Relaxed surfaces of Rb2HgGe (Cmcm)

Miller indices refer to the conventional cell with roughly a = 11.1 Å, b = 8.0 Å, c = 6.8 Å. A slab's termination, or an adsorbate's site, needn't be the most stable one. Unless it was free, the lattice is the bulk crystal's, which may come from another functional.

A (110) slab (4 Ge, 4 Hg and 8 Rb atoms), relaxed in r2SCAN:
16
Lattice="6.8009 0 0 0 6.7389 0 0 0 28.6143" pbc="T T F"
Rb 6.528 5.054 8.264
Rb 1.925 1.685 9.745
Ge 3.312 5.054 9.706
Hg 4.74 0.005 11.079
Hg 4.74 3.365 11.079
Rb 0.999 5.054 12.385
Ge 6.077 1.685 12.534
Rb 2.669 1.685 14.062
Rb 4.878 5.054 14.553
Ge 1.47 5.054 16.081
Rb 6.549 1.685 16.229
Hg 2.807 3.374 17.536
Hg 2.807 6.734 17.536
Ge 4.235 1.685 18.909
Rb 5.622 5.054 18.869
Rb 1.02 1.685 20.35

A (100) slab (6 Ge, 6 Hg and 12 Rb atoms), relaxed in r2SCAN:
24
Lattice="6.7389 0 0 0 8.0656 0 0 0 30.5577" pbc="T T F"
Rb 1.685 2.54 7.945
Rb 5.054 5.526 7.945
Hg 0 0 9.848
Hg 3.369 0 9.848
Ge 5.054 1.989 9.779
Ge 1.685 6.076 9.779
Rb 1.685 2.875 11.67
Rb 5.054 5.19 11.67
Rb 5.054 1.187 13.419
Rb 1.685 6.878 13.419
Ge 1.685 2.057 15.279
Hg 0 4.033 15.279
Hg 3.369 4.033 15.279
Ge 5.054 6.009 15.279
Rb 5.054 1.187 17.139
Rb 1.685 6.878 17.139
Rb 1.685 2.875 18.888
Rb 5.054 5.19 18.888
Hg 0 0 20.71
Hg 3.369 0 20.71
Ge 5.054 1.989 20.779
Ge 1.685 6.076 20.779
Rb 1.685 2.54 22.613
Rb 5.054 5.526 22.613

A (310) slab (8 Ge, 8 Hg and 16 Rb atoms), relaxed in r2SCAN:
32
Lattice="6.7389 0 0 0 13.28 0 0 0 27.507" pbc="T T F"
Rb 5.054 4.606 6.514
Ge 5.054 7.959 8.162
Rb 5.054 11.487 8.262
Hg 0.029 6.231 9.019
Hg 3.34 6.231 9.019
Rb 1.685 0.996 9.24
Rb 1.685 9.292 9.182
Ge 1.685 4.367 9.671
Ge 5.054 0.413 11.109
Rb 5.054 3.965 11.182
Rb 5.054 8.529 11.676
Hg 0.02 11.906 11.934
Hg 3.349 11.906 11.934
Rb 1.685 6.306 12.639
Rb 1.685 2.02 12.781
Ge 1.685 10.193 12.916
Ge 5.054 6.187 14.591
Rb 5.054 1.08 14.726
Rb 5.054 10.074 14.868
Hg 3.39 4.474 15.573
Hg 6.719 4.474 15.573
Rb 1.685 7.852 15.831
Rb 1.685 12.416 16.325
Ge 1.685 2.688 16.398
Ge 5.054 12.014 17.836
Rb 5.054 2.104 18.267
Rb 5.054 7.089 18.325
Hg 3.399 10.149 18.488
Hg 6.71 10.149 18.488
Rb 1.685 4.893 19.245
Ge 1.685 8.422 19.345
Rb 1.685 11.775 20.993

A (310) slab (8 Ge, 8 Hg and 16 Rb atoms), relaxed in r2SCAN:
32
Lattice="6.7389 0 0 0 13.28 0 0 0 27.507" pbc="T T F"
Rb 5.054 4.543 6.57
Ge 5.054 7.956 8.173
Rb 5.054 11.501 8.225
Hg 0.03 6.233 9.029
Hg 3.339 6.233 9.029
Rb 1.685 0.984 9.228
Rb 1.685 9.304 9.164
Ge 1.685 4.363 9.659
Ge 5.054 0.408 11.109
Rb 5.054 3.962 11.193
Rb 5.054 8.54 11.676
Hg 0.02 11.904 11.938
Hg 3.35 11.904 11.938
Rb 1.685 6.312 12.635
Rb 1.685 2.015 12.776
Ge 1.685 10.188 12.913
Ge 5.054 6.193 14.594
Rb 5.054 1.086 14.731
Rb 5.054 10.068 14.872
Hg 3.389 4.476 15.569
Hg 6.719 4.476 15.569
Rb 1.685 7.841 15.831
Rb 1.685 12.419 16.314
Ge 1.685 2.693 16.398
Ge 5.054 12.018 17.848
Rb 5.054 2.116 18.279
Rb 5.054 7.077 18.343
Hg 3.4 10.148 18.478
Hg 6.708 10.148 18.478
Rb 1.685 4.879 19.282
Ge 1.685 8.424 19.334
Rb 1.685 11.838 20.937

A (311) slab (16 Ge, 16 Hg and 32 Rb atoms), relaxed in r2SCAN:
64
Lattice="10.5103 0 0 -2.4521 18.9907 0 0 0 27.8299" pbc="T T F"
Rb 4.693 16.114 7.632
Rb 5.883 6.384 7.766
Hg 10.116 0.512 8.346
Rb 1.72 10.88 8.933
Rb 2.985 1.478 8.972
Rb -0.497 4.22 9.31
Ge 8.634 7.745 9.452
Hg -0.507 17.1 9.536
Ge 7.454 17.06 9.53
Ge 3.206 7.588 9.605
Hg 0.623 7.656 9.557
Rb -1.738 13.678 9.652
Ge 2.055 17.129 9.671
Rb 5.937 10.136 9.903
Rb 7.077 0.742 10.033
Hg 2.991 5.327 10.819
Hg 1.731 14.843 10.822
Rb 6.301 6.52 11.925
Rb 5.028 16.022 11.904
Rb 0.058 0.555 12.06
Rb -1.15 9.906 12.11
Ge 1.346 12.632 12.121
Ge 2.627 3.184 12.228
Hg 3.948 12.616 12.262
Hg 5.214 3.161 12.369
Ge 6.532 12.718 12.539
Ge 7.798 3.218 12.628
Rb -0.204 5.886 12.805
Rb 2.86 9.102 12.76
Rb 1.638 18.621 12.837
Rb -1.49 15.533 12.931
Hg 6.178 10.544 13.872
Hg 7.427 1.043 13.957
Rb 2.132 15.045 14.899
Rb 3.299 5.701 15.025
Rb -0.995 11.956 14.992
Rb 0.235 2.485 15.07
Ge 5.807 8.37 15.201
Ge 4.621 17.859 15.291
Hg 8.391 8.426 15.461
Ge 0.468 8.403 15.602
Hg 7.205 17.961 15.568
Rb 4.245 1.681 15.72
Ge -0.704 17.945 15.708
Rb 3.036 11.033 15.77
Rb 7.304 5.067 15.905
Rb 6.125 14.556 15.926
Hg 0.104 6.26 17.011
Hg -1.089 15.735 17.008
Rb 6.528 10.845 17.797
Rb 7.668 1.452 17.927
Ge -0.112 3.999 18.225
Ge -1.412 13.448 18.158
Rb 2.38 16.9 18.178
Hg 2.471 3.931 18.273
Hg 1.15 13.477 18.294
Ge 3.699 13.517 18.3
Ge 4.971 3.842 18.378
Rb 3.591 7.367 18.52
Rb 1.375 0.708 18.897
Rb 0.11 10.109 18.858
Hg 3.489 11.075 19.484
Rb 7.722 5.203 20.064
Rb 6.46 14.464 20.197
